Relaxed point defects in CaTi2O5 (P21)

Each is one defect in a periodic cell, named by the atoms that it adds and removes. Nearby atoms may have rearranged, and its site needn't be the most stable one. Unless it was free, the lattice is the bulk crystal's, which may come from another functional.

One Ti vacancy (Ca32O160Ti63, charge -4), loosely relaxed in r2SCAN:
255
Lattice="-10.8544 0 -0.0244 -5.4272 10.7613 -0.0122 -0.0335 0 -24.6205" pbc="T T T"
Ti -9.529 0.08 -24.616
Ti -4.1 0.075 -24.616
Ti -12.238 2.751 -24.628
Ti -6.81 2.754 -24.623
Ti -9.526 5.451 -24.632
Ti -4.102 5.459 -24.617
Ti -12.237 8.134 -24.637
Ti -6.807 8.141 -24.625
O -13.372 9.717 -24.359
O -10.656 3.883 -24.348
O -5.232 3.888 -24.337
O -7.946 4.337 -24.339
O -2.522 4.346 -24.336
O -10.657 9.262 -24.35
O -5.231 9.264 -24.335
O -7.946 9.724 -24.336
O -9.669 0.49 -22.769
O -4.254 0.492 -22.752
O -6.894 2.35 -22.751
O -1.477 2.359 -22.751
O -9.661 5.866 -22.756
O -4.256 5.886 -22.754
O -12.322 7.721 -22.768
Ca -6.589 0.02 -22.712
Ca -1.153 0.035 -22.68
Ca -9.307 2.807 -22.697
Ca -3.878 2.815 -22.703
Ca -11.999 5.395 -22.728
Ca -6.587 5.401 -22.708
O -6.905 7.733 -22.75
Ca -14.728 8.206 -22.721
Ca -9.304 8.191 -22.713
O -7.98 4.335 -21.177
O -2.571 4.348 -21.202
O -13.418 9.712 -21.222
O -8.003 9.722 -21.186
O -10.7 3.897 -21.098
O -5.271 3.89 -21.092
O -10.687 9.262 -21.107
O -5.27 9.275 -21.092
Ti -9.464 0.081 -20.785
Ti -4.053 0.094 -20.811
Ti -6.777 2.73 -20.797
Ti -12.229 2.754 -20.786
Ti -9.466 5.463 -20.82
Ti -4.041 5.479 -20.816
Ti -12.218 8.12 -20.819
Ti -6.789 8.125 -20.805
O -3.057 1.699 -20.658
O -13.902 7.082 -20.653
O -8.468 1.698 -20.649
O -8.47 7.07 -20.632
O -11.167 1.191 -20.513
O -5.754 1.16 -20.493
O -11.16 6.564 -20.48
O -5.745 6.57 -20.48
O -12.411 3.134 -18.977
O -9.312 5.077 -18.957
O -3.915 5.121 -18.96
O -12.337 8.539 -18.982
O -6.921 8.545 -18.96
O -14.752 10.506 -18.968
Ca -9.682 2.726 -18.883
O -6.873 3.075 -18.925
Ca -9.674 8.163 -18.894
O -9.368 10.557 -18.937
Ca -4.138 2.784 -18.843
Ca -12.372 5.432 -18.754
Ca -6.921 5.433 -18.766
Ca -4.232 8.176 -18.843
Ca -6.961 0.084 -18.72
Ca -1.496 0.102 -18.746
O -10.971 1.41 -17.373
O -13.696 6.928 -17.395
O -8.267 6.926 -17.398
O -2.84 1.535 -17.314
O -8.259 1.55 -17.333
O -10.967 6.78 -17.243
O -5.549 6.786 -17.191
O -10.837 9.484 -17.153
O -10.855 4.075 -17.143
O -5.411 4.076 -17.141
Ti -9.652 5.425 -17.052
O -5.422 9.486 -17.112
Ti -4.175 0.03 -16.965
Ti -6.933 2.772 -16.973
Ti -4.212 5.427 -17.009
Ti -12.338 8.121 -17.041
Ti -6.906 8.116 -17.04
Ti -9.692 0.105 -16.895
Ti -1.423 2.684 -16.869
O -5.546 1.41 -16.789
O -2.666 4.277 -16.663
O -13.509 9.631 -16.696
O -8.079 4.285 -16.638
O -8.103 9.618 -16.639
O -9.56 5.635 -15.099
O -4.164 5.632 -15.085
O -12.194 8.096 -15.117
O -6.804 8.115 -15.079
O -9.441 0.134 -15.044
O -4.08 0.192 -14.998
O -6.846 2.802 -15.009
O -1.534 2.805 -15.024
Ti -5.44 1.52 -14.658
Ti -8.192 4.215 -14.668
Ti -2.682 4.154 -14.714
Ti -8.091 9.613 -14.668
Ti -13.615 9.664 -14.739
Ti -10.867 6.907 -14.525
Ti -5.436 6.896 -14.517
O -6.749 0.12 -14.272
O -1.378 0.063 -14.263
O -4.164 2.915 -14.289
O -9.491 2.981 -14.3
O -12.228 5.509 -14.276
O -14.929 8.255 -14.295
O -9.52 8.251 -14.266
O -6.794 5.54 -14.232
O -5.454 1.52 -12.716
O -2.773 4.214 -12.659
O -10.909 6.9 -12.679
O -5.435 6.915 -12.667
O -13.574 9.598 -12.681
O -8.162 4.241 -12.632
O -8.177 9.58 -12.637
Ti -1.313 0.288 -12.451
Ti -9.584 2.774 -12.499
O -10.879 1.53 -12.433
Ti -6.84 0.199 -12.313
Ti -4.078 2.85 -12.321
Ti -12.31 5.54 -12.324
Ti -6.891 5.516 -12.296
Ti -14.898 8.279 -12.343
Ti -9.448 8.301 -12.326
O -8.152 1.533 -11.964
O -10.88 4.22 -11.953
O -13.598 6.907 -11.966
O -2.749 1.523 -11.948
O -5.459 4.214 -11.889
O -8.168 6.907 -11.926
O -10.877 9.599 -11.905
O -5.458 9.598 -11.928
O -4.115 2.826 -10.353
O -12.221 5.595 -10.355
O -14.97 8.215 -10.376
O -6.789 0.22 -10.33
O -1.382 0.205 -10.271
O -9.523 2.858 -10.332
O -6.786 5.594 -10.292
O -9.554 8.208 -10.337
Ti -10.861 4.21 -10.1
Ti -5.506 9.649 -10.065
Ti -2.734 1.534 -9.962
Ti -8.225 1.586 -9.978
Ti -5.462 4.229 -10.009
Ti -13.622 6.939 -9.97
Ti -10.9 9.626 -10.023
Ti -8.196 6.938 -9.946
O -9.49 0.082 -9.61
O -4.056 0.095 -9.6
O -12.21 2.931 -9.606
O -6.799 2.911 -9.605
O -9.494 5.462 -9.586
O -4.042 5.466 -9.594
O -12.24 8.297 -9.617
O -6.801 8.294 -9.596
O -8.269 1.617 -8.011
O -2.841 1.624 -8.004
O -13.698 7.001 -8.019
O -8.271 7.001 -8
O -5.282 4.04 -7.696
O -10.71 9.425 -7.714
Ti -9.365 0.047 -7.637
Ti -3.936 0.063 -7.625
O -10.95 1.328 -7.591
O -5.526 1.328 -7.579
Ti -12.076 2.71 -7.638
Ti -6.663 2.701 -7.641
O -10.708 4.039 -7.561
Ti -9.375 5.425 -7.617
Ti -3.941 5.433 -7.617
O -10.953 6.71 -7.592
O -5.528 6.704 -7.582
Ti -12.083 8.086 -7.649
Ti -6.649 8.089 -7.632
O -5.281 9.42 -7.623
O -7.99 4.276 -7.263
O -13.416 9.656 -7.281
O -7.998 9.66 -7.269
O -2.574 4.275 -7.249
Ca -9.323 2.774 -5.859
Ca -14.747 8.162 -5.872
Ca -9.319 8.168 -5.871
Ca -3.901 2.773 -5.85
Ca -11.991 5.451 -5.761
Ca -6.577 0.082 -5.742
Ca -1.132 0.069 -5.741
O -9.466 0.446 -5.732
O -4.062 0.44 -5.722
O -6.932 2.429 -5.723
O -1.532 2.408 -5.707
Ca -6.58 5.462 -5.745
O -9.462 5.848 -5.721
O -4.062 5.826 -5.721
O -12.359 7.809 -5.736
O -6.941 7.806 -5.719
O -10.595 3.892 -4.207
O -5.165 3.888 -4.189
O -10.59 9.265 -4.201
O -5.163 9.269 -4.189
O -7.855 4.391 -4.063
O -2.431 4.391 -4.056
O -13.28 9.77 -4.076
O -7.855 9.774 -4.068
Ti -9.514 0.045 -3.827
Ti -4.089 0.046 -3.816
Ti -6.835 2.781 -3.814
Ti -1.412 2.778 -3.804
Ti -9.515 5.428 -3.829
Ti -4.089 5.427 -3.817
Ti -12.258 8.16 -3.828
Ti -6.837 8.162 -3.814
O -11.061 1.206 -3.574
O -5.636 1.202 -3.554
O -11.06 6.583 -3.563
O -5.633 6.588 -3.554
O -8.349 1.671 -3.517
O -2.929 1.668 -3.499
O -8.345 7.05 -3.502
O -13.777 7.05 -3.534
O -14.836 10.426 -1.952
Ca -7.016 0.114 -1.93
Ca -1.586 0.123 -1.922
Ca -9.738 2.709 -1.931
Ca -4.308 2.715 -1.916
O -12.082 3.185 -1.945
O -6.653 3.188 -1.927
O -9.406 5.038 -1.935
O -3.986 5.044 -1.927
Ca -12.441 5.494 -1.942
Ca -7.01 5.499 -1.932
Ca -9.733 8.093 -1.926
Ca -4.305 8.099 -1.92
O -12.078 8.564 -1.941
O -6.654 8.575 -1.926
O -9.409 10.419 -1.937
O -11.073 1.201 -0.365
O -11.07 6.576 -0.358
O -5.647 6.585 -0.352
O -13.784 7.026 -0.358
O -5.647 1.199 -0.348
O -8.357 1.646 -0.341
O -2.934 1.644 -0.332
O -8.356 7.024 -0.338

One interstitial O atom (Ca32O161Ti64, charge -2), loosely relaxed in r2SCAN:
257
Lattice="-10.8544 0 -0.0244 -5.4272 10.7613 -0.0122 -0.0335 0 -24.6205" pbc="T T T"
O -10.665 3.883 -24.384
O -5.237 3.884 -24.366
O -7.94 4.326 -24.385
O -10.655 9.262 -24.368
O -5.231 9.272 -24.359
O -13.38 9.737 -24.401
O -2.531 4.334 -24.34
O -7.948 9.717 -24.35
O -9.693 0.503 -22.777
O -4.237 0.476 -22.758
O -6.899 2.33 -22.775
O -1.469 2.347 -22.754
O -9.618 5.827 -22.804
O -4.261 5.863 -22.759
O -12.366 7.784 -22.803
O -6.882 7.768 -22.752
Ca -6.589 0.009 -22.733
Ca -1.177 0.004 -22.681
Ca -9.307 2.831 -22.731
Ca -3.875 2.819 -22.736
Ca -12.011 5.435 -22.748
Ca -6.62 5.425 -22.742
Ca -14.739 8.197 -22.739
Ca -9.305 8.181 -22.71
O -7.973 4.308 -21.231
O -13.447 9.731 -21.238
O -10.697 3.864 -21.08
O -5.265 3.87 -21.124
O -2.547 4.353 -21.143
O -10.688 9.261 -21.077
O -5.263 9.254 -21.077
O -8.012 9.717 -21.094
Ti -9.459 0.117 -20.842
Ti -4.066 0.149 -20.841
Ti -12.209 2.717 -20.847
Ti -6.796 2.76 -20.838
Ti -9.466 5.467 -20.809
Ti -4.075 5.469 -20.834
Ti -12.208 8.128 -20.822
Ti -6.748 8.113 -20.81
O -8.484 1.712 -20.652
O -3.075 1.728 -20.683
O -11.2 6.521 -20.747
O -13.905 7.043 -20.673
O -8.453 7.052 -20.695
O -11.202 1.14 -20.534
O -5.764 1.159 -20.525
O -5.757 6.536 -20.485
O -12.344 3.023 -18.954
O -9.228 5.05 -19.008
Ca -12.415 5.388 -19.026
Ca -9.407 8.328 -19.009
O -12.506 8.596 -19.025
O -14.803 10.585 -18.956
Ca -4.241 2.739 -18.869
Ca -9.643 2.778 -18.851
O -6.825 3.078 -18.935
O -3.974 5.106 -18.936
Ca -14.942 8.214 -18.89
O -6.909 8.48 -18.922
O -9.393 10.671 -18.914
Ca -6.927 0.085 -18.744
Ca -1.484 0.092 -18.725
Ca -6.937 5.438 -18.716
O -10.856 6.865 -18.231
O -13.668 6.875 -17.441
O -8.245 1.537 -17.343
O -2.832 1.552 -17.276
O -8.272 6.94 -17.319
O -10.85 4.103 -17.249
O -10.801 9.402 -17.16
O -5.41 4.101 -17.095
Ti -9.839 5.619 -17.109
Ti -12.127 7.91 -17.136
O -5.418 9.481 -17.143
Ti -9.585 0.012 -16.98
Ti -4.202 0.032 -16.959
Ti -6.941 2.798 -16.975
Ti -1.476 2.772 -16.973
Ti -4.15 5.416 -16.992
Ti -6.905 8.132 -16.969
O -10.949 1.42 -16.853
O -5.549 1.397 -16.809
O -5.52 6.796 -16.813
O -8.143 4.266 -16.665
O -13.514 9.569 -16.671
O -2.667 4.247 -16.579
O -8.082 9.649 -16.627
O -11.356 6.419 -16.179
O -9.508 0.216 -15.038
O -4.095 0.178 -14.994
O -12.239 2.811 -15.019
O -6.827 2.804 -15.023
O -4.047 5.598 -14.999
O -9.437 5.652 -15.003
O -12.196 8.246 -14.955
O -6.835 8.173 -15.006
Ti -13.484 9.529 -14.764
Ti -10.822 1.515 -14.661
Ti -5.464 1.545 -14.653
Ti -8.2 4.305 -14.745
Ti -2.688 4.214 -14.615
Ti -5.413 6.894 -14.637
Ti -8.14 9.614 -14.644
Ti -10.857 6.903 -14.491
O -1.349 0.145 -14.263
O -6.794 0.163 -14.276
O -9.535 2.917 -14.311
O -4.098 2.884 -14.281
O -6.745 5.504 -14.274
O -14.951 8.277 -14.319
O -9.522 8.276 -14.227
O -12.203 5.462 -14.105
O -10.859 1.529 -12.74
O -5.466 1.525 -12.722
O -8.188 4.25 -12.679
O -5.442 6.908 -12.721
O -13.582 9.59 -12.681
O -8.146 9.615 -12.655
O -2.783 4.2 -12.598
O -10.881 6.907 -12.547
Ti -14.921 8.28 -12.355
Ti -6.844 0.184 -12.324
Ti -1.38 0.2 -12.294
Ti -9.495 2.904 -12.338
Ti -4.099 2.858 -12.311
Ti -6.824 5.561 -12.323
Ti -9.502 8.267 -12.273
Ti -12.273 5.548 -12.226
O -8.162 1.542 -11.958
O -2.737 1.525 -11.938
O -10.894 4.199 -11.881
O -5.473 4.208 -11.9
O -13.607 6.905 -11.933
O -8.141 6.927 -11.939
O -10.868 9.624 -11.901
O -5.442 9.606 -11.908
O -9.557 2.82 -10.364
O -14.999 8.209 -10.373
O -6.779 0.232 -10.328
O -1.342 0.227 -10.321
O -4.148 2.809 -10.348
O -12.22 5.584 -10.252
O -6.769 5.607 -10.327
O -9.549 8.218 -10.326
Ti -8.195 1.56 -9.97
Ti -2.766 1.556 -9.957
Ti -10.887 4.227 -9.962
Ti -5.469 4.236 -9.985
Ti -13.635 6.948 -9.962
Ti -8.182 6.931 -9.964
Ti -10.903 9.632 -9.99
Ti -5.46 9.614 -9.979
O -9.457 0.093 -9.636
O -4.031 0.089 -9.614
O -12.257 2.904 -9.634
O -6.83 2.926 -9.621
O -9.45 5.47 -9.633
O -4.043 5.469 -9.611
O -12.259 8.306 -9.635
O -6.824 8.303 -9.623
O -8.282 1.628 -8.012
O -2.856 1.625 -7.995
O -13.715 7.014 -8.01
O -8.272 7.002 -8.004
O -10.711 4.036 -7.821
O -5.286 4.039 -7.779
O -10.715 9.423 -7.798
O -5.283 9.423 -7.808
Ti -12.093 2.689 -7.662
Ti -6.659 2.692 -7.651
Ti -12.084 8.074 -7.663
Ti -6.657 8.077 -7.652
Ti -9.359 0.058 -7.648
Ti -3.932 0.051 -7.632
O -10.971 1.314 -7.624
O -5.54 1.314 -7.616
Ti -9.356 5.438 -7.644
Ti -3.936 5.433 -7.629
O -10.967 6.695 -7.627
O -5.54 6.699 -7.612
O -7.999 4.275 -7.268
O -2.569 4.281 -7.256
O -13.425 9.662 -7.285
O -7.995 9.658 -7.268
O -9.517 0.431 -5.759
Ca -9.293 2.774 -5.827
Ca -3.879 2.774 -5.828
Ca -12.002 5.47 -5.757
O -9.517 5.812 -5.759
O -12.336 7.82 -5.756
Ca -14.721 8.158 -5.847
Ca -9.296 8.155 -5.832
Ca -6.573 0.082 -5.747
Ca -1.147 0.087 -5.731
O -4.086 0.432 -5.742
O -6.91 2.43 -5.744
O -1.493 2.436 -5.731
Ca -6.574 5.466 -5.748
O -4.09 5.816 -5.74
O -6.907 7.818 -5.742
O -10.599 3.887 -4.206
O -5.169 3.887 -4.196
O -10.593 9.266 -4.205
O -5.169 9.267 -4.194
O -7.866 4.382 -4.095
O -2.441 4.388 -4.076
O -13.295 9.767 -4.103
O -7.864 9.766 -4.089
Ti -9.515 0.048 -3.838
Ti -4.087 0.048 -3.828
Ti -12.253 2.787 -3.839
Ti -6.82 2.785 -3.825
Ti -9.514 5.427 -3.835
Ti -4.087 5.43 -3.825
Ti -12.248 8.168 -3.835
Ti -6.821 8.166 -3.826
O -11.071 1.205 -3.589
O -5.639 1.195 -3.57
O -8.362 1.675 -3.568
O -2.934 1.672 -3.55
O -11.067 6.582 -3.582
O -5.64 6.583 -3.563
O -13.786 7.055 -3.576
O -8.358 7.055 -3.567
O -12.1 3.185 -1.96
O -6.656 3.172 -1.953
O -9.403 5.045 -1.966
Ca -12.44 5.503 -1.954
O -12.086 8.57 -1.965
O -14.847 10.434 -1.973
O -9.396 10.419 -1.954
Ca -7.023 0.123 -1.943
Ca -1.579 0.123 -1.936
Ca -9.733 2.714 -1.949
Ca -4.301 2.712 -1.931
O -3.985 5.045 -1.941
Ca -7.006 5.491 -1.939
Ca -9.73 8.089 -1.943
Ca -4.3 8.099 -1.932
O -6.659 8.57 -1.944
O -11.074 1.21 -0.386
O -5.639 1.193 -0.365
O -8.36 1.644 -0.365
O -11.069 6.586 -0.369
O -5.645 6.588 -0.354
O -13.783 7.017 -0.377
O -8.344 7.021 -0.359
O -2.931 1.639 -0.342
Ti -9.506 0.083 -0.021
Ti -4.075 0.069 -0.027
Ti -12.204 2.755 -0.035
Ti -6.784 2.753 -0.017
Ti -9.498 5.458 -0.023
Ti -4.076 5.454 -0.014
Ti -12.215 8.144 -0.031
Ti -6.782 8.148 -0.025

One interstitial O atom (Ca32O161Ti64, charge -1, atomic moments summing to 0.9 μB), loosely relaxed in r2SCAN:
257
Lattice="-10.8544 0 -0.0244 -5.4272 10.7613 -0.0122 -0.0335 0 -24.6205" pbc="T T T"
Ti -9.536 5.454 -24.635
Ti -12.244 8.142 -24.645
O -10.669 3.886 -24.371
O -5.242 3.889 -24.356
O -7.952 4.326 -24.363
O -10.66 9.266 -24.358
O -5.237 9.273 -24.351
O -13.385 9.724 -24.373
O -2.53 4.338 -24.324
O -7.954 9.717 -24.346
O -9.692 0.502 -22.768
O -6.901 2.331 -22.768
Ca -6.608 5.421 -22.756
O -9.654 5.837 -22.769
O -12.335 7.764 -22.766
Ca -14.733 8.194 -22.75
Ca -6.586 0.012 -22.74
Ca -1.177 0.007 -22.7
O -4.237 0.474 -22.75
O -1.469 2.356 -22.743
Ca -9.312 2.826 -22.735
Ca -3.879 2.812 -22.742
Ca -12.018 5.423 -22.721
O -4.253 5.862 -22.746
O -6.891 7.763 -22.745
Ca -9.318 8.18 -22.71
O -7.967 4.311 -21.228
O -13.441 9.728 -21.229
O -10.693 3.87 -21.063
O -5.265 3.875 -21.124
O -2.549 4.348 -21.11
O -5.255 9.253 -21.077
O -8.007 9.716 -21.106
O -10.692 9.265 -21.048
Ti -9.471 0.113 -20.851
Ti -12.214 2.713 -20.854
Ti -4.06 0.139 -20.844
Ti -6.788 2.749 -20.845
Ti -9.44 5.451 -20.818
Ti -4.084 5.473 -20.84
Ti -12.223 8.146 -20.817
Ti -6.753 8.118 -20.825
O -3.069 1.727 -20.672
O -13.894 7.04 -20.655
O -8.445 7.044 -20.673
O -8.474 1.704 -20.644
O -11.176 6.545 -20.596
O -11.195 1.144 -20.531
O -5.753 1.164 -20.522
O -5.747 6.548 -20.479
O -9.19 5.007 -18.987
Ca -12.509 5.335 -19.004
Ca -9.411 8.332 -19.01
O -12.549 8.63 -19
O -14.822 10.585 -18.952
Ca -9.688 2.744 -18.888
Ca -4.264 2.734 -18.88
O -12.312 3.001 -18.935
O -6.808 3.066 -18.93
O -4.025 5.115 -18.923
Ca -14.998 8.205 -18.923
O -6.91 8.492 -18.926
O -9.371 10.666 -18.917
Ca -6.959 0.127 -18.769
Ca -1.497 0.091 -18.734
Ca -6.897 5.424 -18.725
O -10.913 6.785 -18.277
O -13.69 6.894 -17.42
O -8.285 1.557 -17.348
O -2.863 1.563 -17.271
O -8.284 6.947 -17.347
O -10.825 4.078 -17.195
O -10.789 9.374 -17.189
O -5.399 4.061 -17.063
Ti -9.732 5.499 -17.128
Ti -12.255 8.024 -17.14
O -5.4 9.448 -17.13
Ti -9.605 0.005 -16.982
Ti -4.218 0.02 -16.973
Ti -1.504 2.749 -16.967
Ti -6.951 2.771 -16.979
Ti -4.184 5.396 -16.979
Ti -6.918 8.128 -16.981
O -10.981 1.392 -16.839
O -5.581 1.363 -16.84
O -5.551 6.771 -16.822
O -8.105 4.286 -16.655
O -13.495 9.602 -16.664
O -2.642 4.275 -16.604
O -8.072 9.661 -16.638
O -11.179 6.596 -16.353
O -9.504 0.209 -15.037
O -4.098 0.181 -15.01
O -12.246 2.81 -15.019
O -6.835 2.783 -15.027
O -9.46 5.606 -15.002
O -4.055 5.597 -15.002
O -12.244 8.213 -14.976
O -6.843 8.168 -15.015
Ti -10.819 1.517 -14.67
Ti -8.183 4.293 -14.716
Ti -13.491 9.546 -14.727
Ti -8.126 9.627 -14.663
Ti -5.45 1.549 -14.644
Ti -2.673 4.233 -14.629
Ti -5.417 6.903 -14.638
Ti -10.831 6.928 -14.536
O -6.777 0.148 -14.271
O -1.345 0.145 -14.27
O -9.531 2.904 -14.312
O -4.096 2.893 -14.292
O -6.748 5.505 -14.274
O -14.965 8.283 -14.319
O -9.524 8.282 -14.257
O -12.192 5.503 -14.176
O -10.858 1.527 -12.742
O -5.457 1.53 -12.725
O -8.175 4.238 -12.682
O -5.443 6.908 -12.722
O -13.581 9.592 -12.687
O -8.145 9.616 -12.671
O -2.755 4.212 -12.63
O -10.869 6.914 -12.599
Ti -14.928 8.272 -12.351
Ti -6.837 0.183 -12.317
Ti -1.374 0.201 -12.292
Ti -9.498 2.894 -12.337
Ti -4.085 2.868 -12.323
Ti -12.255 5.559 -12.256
Ti -6.819 5.559 -12.316
Ti -9.489 8.276 -12.285
O -8.157 1.538 -11.961
O -2.73 1.531 -11.946
O -10.884 4.207 -11.897
O -5.456 4.215 -11.907
O -13.597 6.907 -11.949
O -8.141 6.924 -11.949
O -10.864 9.62 -11.907
O -5.441 9.605 -11.91
O -9.558 2.821 -10.371
O -4.141 2.814 -10.359
O -14.994 8.207 -10.38
O -6.775 0.229 -10.33
O -1.34 0.227 -10.327
O -12.208 5.593 -10.284
O -6.765 5.603 -10.332
O -9.546 8.217 -10.345
Ti -8.192 1.56 -9.971
Ti -2.763 1.558 -9.959
Ti -10.884 4.229 -9.968
Ti -5.46 4.233 -9.982
Ti -13.624 6.944 -9.972
Ti -8.179 6.928 -9.968
Ti -10.897 9.629 -9.987
Ti -5.456 9.612 -9.975
O -9.454 0.094 -9.639
O -4.027 0.091 -9.62
O -12.256 2.909 -9.641
O -6.827 2.923 -9.627
O -9.448 5.472 -9.638
O -4.033 5.469 -9.619
O -12.254 8.303 -9.64
O -6.823 8.3 -9.628
O -8.278 1.627 -8.013
O -2.852 1.626 -7.999
O -13.709 7.012 -8.017
O -8.271 7.002 -8.009
O -10.715 4.044 -7.837
O -5.288 4.045 -7.799
O -10.717 9.429 -7.813
O -5.287 9.429 -7.822
Ti -12.092 2.695 -7.665
Ti -6.66 2.697 -7.654
Ti -12.086 8.078 -7.663
Ti -6.659 8.08 -7.654
Ti -9.359 0.061 -7.649
Ti -3.933 0.055 -7.636
O -10.967 1.323 -7.622
O -5.536 1.321 -7.612
Ti -9.359 5.439 -7.645
Ti -3.935 5.438 -7.635
O -10.964 6.703 -7.623
O -5.536 6.706 -7.609
O -8.002 4.276 -7.27
O -2.572 4.282 -7.258
O -13.428 9.662 -7.286
O -7.999 9.659 -7.27
O -9.518 0.426 -5.756
Ca -9.295 2.773 -5.819
Ca -3.88 2.775 -5.823
Ca -12.007 5.474 -5.75
O -9.52 5.806 -5.755
O -12.335 7.827 -5.752
Ca -14.724 8.158 -5.84
Ca -9.299 8.153 -5.826
Ca -6.577 0.087 -5.743
Ca -1.152 0.092 -5.726
O -4.085 0.43 -5.74
O -6.907 2.441 -5.742
O -1.488 2.445 -5.729
Ca -6.578 5.468 -5.744
O -4.089 5.812 -5.739
O -6.907 7.824 -5.74
O -10.597 3.886 -4.191
O -5.167 3.887 -4.182
O -10.593 9.267 -4.194
O -5.168 9.266 -4.18
O -7.866 4.386 -4.083
O -2.439 4.391 -4.067
O -13.292 9.77 -4.092
O -7.863 9.769 -4.08
Ti -9.514 0.049 -3.836
Ti -4.087 0.049 -3.829
Ti -12.252 2.787 -3.838
Ti -6.821 2.785 -3.823
Ti -9.514 5.429 -3.832
Ti -4.087 5.433 -3.827
Ti -12.248 8.168 -3.832
Ti -6.821 8.165 -3.826
O -11.068 1.208 -3.582
O -5.638 1.201 -3.564
O -8.36 1.675 -3.567
O -11.067 6.586 -3.578
O -5.64 6.585 -3.559
O -13.785 7.056 -3.573
O -8.358 7.055 -3.565
O -2.931 1.672 -3.548
O -12.099 3.187 -1.951
Ca -12.434 5.506 -1.95
O -14.843 10.432 -1.963
Ca -7.017 0.12 -1.94
Ca -1.578 0.12 -1.933
Ca -9.728 2.716 -1.945
Ca -4.301 2.712 -1.931
O -6.661 3.176 -1.944
O -9.408 5.054 -1.95
O -3.979 5.05 -1.931
Ca -7.009 5.496 -1.934
Ca -9.726 8.087 -1.938
Ca -4.299 8.095 -1.926
O -12.087 8.563 -1.949
O -6.664 8.563 -1.935
O -9.401 10.423 -1.946
O -11.077 1.209 -0.372
O -5.643 1.196 -0.353
O -8.361 1.641 -0.352
O -11.074 6.585 -0.352
O -13.785 7.022 -0.35
O -2.933 1.643 -0.328
O -5.648 6.586 -0.339
O -8.354 7.022 -0.333
Ti -9.506 0.078 -0.024
Ti -4.073 0.068 -0.029
Ti -12.206 2.758 -0.042
Ti -6.784 2.752 -0.021
Ti -4.073 5.45 -0.019
Ti -6.784 8.147 -0.024
